Relaxed crystal structures

Sr5Ge3H (I4/mcm), relaxed in r2SCAN:
{"group": "I4/mcm", "cell": {"a": 8.144, "c": 15.639}, "sites": [["Sr", "4c", 0, 0, 0], ["Sr", "16l", 0.1687, 0.6687, 0.1496], ["Ge", "4a", 0, 0, 0.25], ["Ge", "8h", 0.3897, 0.8897, 0], ["H", "4b", 0, 0.5, 0.25]]}

Na2AlThHO4 (I4/mcm), relaxed in PBEsol:
{"group": "I4/mcm", "cell": {"a": 6.168, "c": 10.991}, "sites": [["Th", "4a", 0, 0, 0.25], ["Na", "8h", 0.3373, 0.8373, 0], ["Al", "4b", 0, 0.5, 0.25], ["O", "16l", 0.1613, 0.6613, 0.1558], ["H", "4c", 0, 0, 0]]}

Na2NdHSiO4 (I4/mcm), relaxed in r2SCAN:
{"group": "I4/mcm", "cell": {"a": 6.276, "c": 10.652}, "sites": [["Nd", "4a", 0, 0, 0.25], ["Na", "8h", 0.3304, 0.8304, 0], ["Si", "4b", 0, 0.5, 0.25], ["O", "16l", 0.147, 0.647, 0.1585], ["H", "4c", 0, 0, 0]]}

NH4CuF3 (I4/mcm), relaxed in r2SCAN:
{"group": "I4/mcm", "cell": {"a": 5.912, "c": 7.707}, "sites": [["F", "4a", 0, 0, 0.25], ["N", "4b", 0, 0.5, 0.25], ["Cu", "4c", 0, 0, 0], ["F", "8h", 0.2444, 0.7444, 0], ["H", "16l", 0.0995, 0.5995, 0.1724]]}

RbCuF3 (Pm-3m), relaxed in r2SCAN:
{"group": "Pm-3m", "cell": {"a": 4.073}, "sites": [["Rb", "1a", 0, 0, 0], ["Cu", "1b", 0.5, 0.5, 0.5], ["F", "3c", 0, 0.5, 0.5]]}

NH4MgF3 (I4/mcm), relaxed in r2SCAN:
{"group": "I4/mcm", "cell": {"a": 5.795, "c": 7.909}, "sites": [["F", "4a", 0, 0, 0.25], ["N", "4b", 0, 0.5, 0.25], ["Mg", "4c", 0, 0, 0], ["F", "8h", 0.2436, 0.7436, 0], ["H", "16l", 0.1014, 0.6014, 0.1747]]}

Ca5Ge2HI (I4/mcm), relaxed in r2SCAN:
{"group": "I4/mcm", "cell": {"a": 8.551, "c": 13.423}, "sites": [["Ca", "4c", 0, 0, 0], ["Ca", "16l", 0.1357, 0.6357, 0.1244], ["I", "4a", 0, 0, 0.25], ["Ge", "8h", 0.334, 0.834, 0], ["H", "4b", 0, 0.5, 0.25]]}

Ca5Ga2HI (I4/mcm), relaxed in PBEsol:
{"group": "I4/mcm", "cell": {"a": 8.186, "c": 13.812}, "sites": [["Ca", "4c", 0, 0, 0], ["Ca", "16l", 0.1508, 0.6508, 0.137], ["I", "4a", 0, 0, 0.25], ["Ga", "8h", 0.3646, 0.8646, 0], ["H", "4b", 0, 0.5, 0.25]]}

La5Si2HI (I4/mcm), relaxed in PBEsol:
{"group": "I4/mcm", "cell": {"a": 7.972, "c": 14.385}, "sites": [["La", "4c", 0, 0, 0], ["La", "16l", 0.1645, 0.6645, 0.1409], ["I", "4a", 0, 0, 0.25], ["Si", "8h", 0.3784, 0.8784, 0], ["H", "4b", 0, 0.5, 0.25]]}

La5Si2HI (I4/mcm), relaxed in r2SCAN:
{"group": "I4/mcm", "cell": {"a": 8.363, "c": 14.371}, "sites": [["La", "4c", 0, 0, 0], ["La", "16l", 0.1477, 0.6477, 0.1341], ["I", "4a", 0, 0, 0.25], ["Si", "8h", 0.3444, 0.8444, 0], ["H", "4b", 0, 0.5, 0.25]]}

V5B2HS (I4/mcm), relaxed in r2SCAN:
{"group": "I4/mcm", "cell": {"a": 5.716, "c": 10.588}, "sites": [["V", "4c", 0, 0, 0], ["V", "16l", 0.1703, 0.6703, 0.1386], ["S", "4a", 0, 0, 0.25], ["B", "8h", 0.3848, 0.8848, 0], ["H", "4b", 0, 0.5, 0.25]]}

V5B2HSe (I4/mcm), relaxed in r2SCAN:
{"group": "I4/mcm", "cell": {"a": 5.8, "c": 10.813}, "sites": [["V", "4c", 0, 0, 0], ["V", "16l", 0.1677, 0.6677, 0.1343], ["Se", "4a", 0, 0, 0.25], ["B", "8h", 0.3837, 0.8837, 0], ["H", "4b", 0, 0.5, 0.25]]}

Nb5B2HSe (I4/mcm), relaxed in r2SCAN:
{"group": "I4/mcm", "cell": {"a": 6.284, "c": 11.709}, "sites": [["Nb", "4c", 0, 0, 0], ["Nb", "16l", 0.1667, 0.6667, 0.1352], ["Se", "4a", 0, 0, 0.25], ["B", "8h", 0.3842, 0.8842, 0], ["H", "4b", 0, 0.5, 0.25]]}

Ti4MoB2HSe (I4/mcm), relaxed in PBEsol:
{"group": "I4/mcm", "cell": {"a": 6.017, "c": 11.393}, "sites": [["Mo", "4c", 0, 0, 0], ["Ti", "16l", 0.1696, 0.6696, 0.1337], ["Se", "4a", 0, 0, 0.25], ["B", "8h", 0.3885, 0.8885, 0], ["H", "4b", 0, 0.5, 0.25]]}

Ti4MoB2HTe (I4/mcm), relaxed in PBEsol:
{"group": "I4/mcm", "cell": {"a": 6.132, "c": 11.757}, "sites": [["Mo", "4c", 0, 0, 0], ["Ti", "16l", 0.1665, 0.6665, 0.1281], ["Te", "4a", 0, 0, 0.25], ["B", "8h", 0.3862, 0.8862, 0], ["H", "4b", 0, 0.5, 0.25]]}

Ti4WB2HTe (I4/mcm), relaxed in r2SCAN:
{"group": "I4/mcm", "cell": {"a": 6.171, "c": 11.879}, "sites": [["W", "4c", 0, 0, 0], ["Ti", "16l", 0.1656, 0.6656, 0.1281], ["Te", "4a", 0, 0, 0.25], ["B", "8h", 0.3848, 0.8848, 0], ["H", "4b", 0, 0.5, 0.25]]}

Ti4MoB2HTe (I4/mcm), relaxed in r2SCAN:
{"group": "I4/mcm", "cell": {"a": 6.181, "c": 11.843}, "sites": [["Mo", "4c", 0, 0, 0], ["Ti", "16l", 0.1661, 0.6661, 0.1276], ["Te", "4a", 0, 0, 0.25], ["B", "8h", 0.3865, 0.8865, 0], ["H", "4b", 0, 0.5, 0.25]]}

Ti4MoB2HTe (P4/mbm), relaxed in r2SCAN:
{"group": "P4/mbm", "cell": {"a": 6.191, "c": 6.083}, "sites": [["Mo", "2a", 0, 0, 0], ["Ti", "8k", 0.1688, 0.6688, 0.2412], ["Te", "2b", 0, 0, 0.5], ["B", "4g", 0.387, 0.887, 0], ["H", "2c", 0, 0.5, 0.5]]}

Ti4MoB2HTe (C2/m), relaxed in r2SCAN:
{"group": "C2/m", "cell": {"a": 8.746, "b": 8.796, "c": 7.315, "beta": 126.76}, "sites": [["Mo", "4i", 0.2929, 0, 0.2548], ["Ti", "4i", 0.965, 0, 0.2577], ["Ti", "8j", 0.3712, 0.165, 0.7411], ["Ti", "4e", 0.25, 0.25, 0], ["Te", "4h", 0, 0.2468, 0.5], ["H", "4i", 0.2503, 0, 0.4917], ["B", "4i", 0.3863, 0, -0.0026], ["B", "4g", 0, 0.1193, 0]]}
